Relaxed structures: Tl3ClBr2

One point defect at a time was put into strained Tl3ClBr2: Cl vacancy; Tl interstitial; H interstitial. The perfect cell has 24 atoms. Its lattice was held, and the atoms relaxed.

Tl3ClBr2 (P-6m2), under -2.4% of biaxial strain in the (0001) plane (on the ordered crystal's own axes), relaxed in PBE (GPAW):
{"group": "P-6m2", "cell": {"a": 4.476, "c": 12.504}, "sites": [["Br", "2i", "2/3", "1/3", 0.3286], ["Cl", "1a", 0, 0, 0], ["Tl", "1d", "1/3", "2/3", 0.5], ["Tl", "2h", "1/3", "2/3", 0.1582]]}

A neutral Cl vacancy in Tl3ClBr2 (P-6m2), under -2.4% of biaxial strain in the (0001) plane (on the ordered crystal's own axes), 24-atom cell, spin-polarized, relaxed in PBE (GPAW):
{"group": "P-6m2", "cell": {"a": 8.952, "c": 12.504}, "sites": [["Br", "2h", "1/3", "2/3", 0.3165], ["Br", "6n", 0.3355, 0.1678, 0.3286], ["Cl", "3j", 0.1664, 0.3329, 0], ["Tl", "1b", 0, 0, 0.5], ["Tl", "2g", 0, 0, 0.1586], ["Tl", "3k", 0.0056, 0.5028, 0.5], ["Tl", "6n", 0.5046, 0.0093, 0.1553]]}

A neutral Tl interstitial in Tl3ClBr2 (P-6m2), under -2.4% of biaxial strain in the (0001) plane (on the ordered crystal's own axes), 24-atom cell, spin-polarized, relaxed in PBE (GPAW):
{"group": "Amm2", "cell": {"a": 12.504, "b": 8.952, "c": 15.505}, "sites": [["Br", "4c", 0.1842, 0, 0.6764], ["Br", "4c", 0.1847, 0, 0.1726], ["Br", "8f", 0.1766, 0.2478, 0.409], ["Cl", "2b", 0.5, 0, 0.0075], ["Cl", "2b", 0.5, 0, 0.5045], ["Cl", "4e", 0.5, 0.2481, 0.747], ["Tl", "2a", 0, 0, 0.3222], ["Tl", "2a", 0, 0, 0.5464], ["Tl", "2a", 0, 0, 0.8299], ["Tl", "4c", 0.3482, 0, 0.8382], ["Tl", "4c", 0.3487, 0, 0.3347], ["Tl", "4d", 0, 0.1674, 0.0527], ["Tl", "8f", 0.3428, 0.248, 0.5846]]}

A neutral H interstitial in Tl3ClBr2 (P-6m2), under -2.4% of biaxial strain in the (0001) plane (on the ordered crystal's own axes), 24-atom cell, spin-polarized, relaxed in PBE (GPAW):
{"group": "P3m1", "cell": {"a": 8.952, "c": 12.504}, "sites": [["Br", "1b", "1/3", "2/3", 0.3407], ["Br", "1b", "1/3", "2/3", 0.6669], ["Br", "3d", 0.3244, 0.1622, 0.6797], ["Br", "3d", 0.3244, 0.1622, 0.3271], ["Cl", "1c", "2/3", "1/3", 0.0039], ["Cl", "3d", 0.1702, 0.3404, 0.0034], ["H", "1c", "2/3", "1/3", 0.5034], ["Tl", "1a", 0, 0, 0.1566], ["Tl", "1a", 0, 0, 0.5034], ["Tl", "1a", 0, 0, 0.8501], ["Tl", "3d", 0.0045, 0.5022, 0.8436], ["Tl", "3d", 0.0046, 0.5023, 0.1632], ["Tl", "3d", 0.5195, 0.0389, 0.5034]]}
